Relaxed crystal structures

MnNbO3 (P-1), relaxed in r2SCAN+U:
{"group": "P-1", "cell": {"a": 5.996, "b": 5.779, "c": 5.698, "alpha": 53.29, "beta": 53.24, "gamma": 53.48}, "sites": [["Mn", "2i", 0.1495, 0.1385, 0.1366], ["Nb", "2i", 0.3609, 0.3668, 0.3084], ["O", "2i", 0.9325, 0.28, 0.5673], ["O", "2i", 0.5263, 0.9544, 0.2818], ["O", "2i", 0.2554, 0.5536, 0.9256]]}

MnFeO2 (I41/a), relaxed in r2SCAN+U:
{"group": "I4_1/a", "origin": 2, "cell": {"a": 6.171, "c": 8.916}, "sites": [["Mn", "8c", 0, 0, 0], ["Fe", "8d", 0, 0, 0.5], ["O", "16f", 0.0154, 0.0071, 0.7521]]}
